Monoclinic MgGeSbAsO8 from first principles

This crystal was built from MgGeP2O8 (C2/m; itself a constructed crystal) by replacing P by Sb, then replacing 50% of the Sb by As in an ordered pattern.

How was it computed?
HSE06: hybrid DFT (our DFT code), gave the structure
r2SCAN: meta-GGA DFT (our DFT code), relaxed for itself

Computing times, on virtual CPUs of a shared AMD EPYC server
Method | k-points | One run
HSE06 (our DFT code) | 6×6×4 | 2.4 min on 2 CPUs
r2SCAN (our DFT code) | 6×6×4 | 80 s on 1 CPU
r2SCAN+rVV10 (our DFT code) | 6×6×4 | 42 s on 1 CPU
DD-RSH-CAM (VASP) | 3×3×3 | not given
One run is the wall time to compute the 12-atom cell from scratch, at fixed geometry with those k-points, plus any analysis of its bands, orbitals and charges, which differs between methods. One run of DD-RSH-CAM (VASP) leaves out the run for its permittivity.

Spin-orbit coupling is left out of the properties listed below, though the crystal holds Sb.

Where are the atoms?
The crystal is monoclinic (Cm). Its primitive cell in extended XYZ format, in Å:
12
Lattice="-0.1062 -2.7474 -4.0784 -0.1062 2.7474 -4.0784 6.4285 0 0.0496" pbc="T T T"
O 3 0 -1.812
O 3.022 0 -6.307
O 0.225 0 -1.996
O 6.182 0 -6.181
O 4.518 -1.502 -4.162
O 1.702 1.368 -3.883
O 1.702 -1.368 -3.883
O 4.518 1.502 -4.162
Mg 0.018 0 -0.026
As 1.638 0 -2.822
Sb 4.59 0 -5.317
Ge 2.969 0 -8.118

What does the calculation predict?
Method | Band gap (eV) | Formation energy (eV/atom) | Volume per atom (Å³)
HSE06 | 3.29 | −1.532 | 12.00
r2SCAN | 2.02 | −1.655 | 11.83

In HSE06 the gap is direct. In VASP, PBEsol gives a band gap of 1.18 eV (while in our DFT code it gives 1.31 eV). The hybrid DD-RSH-CAM in the program VASP disagrees on the band gap, giving 5.18 eV. vdW-DF2 typically makes a semiconductor's gap 1.0 eV too narrow. VdW-DF2 in the program VASP disagrees on the band gap, giving 0.75 eV.

What is known of its stability?
At 0 K, HSE06 finds no imaginary vibration at the zone centre. Its HSE06 energy of mixing from MgGeSb2O8 and MgGeAs2O8 in the C2/m structure is +18 meV/atom.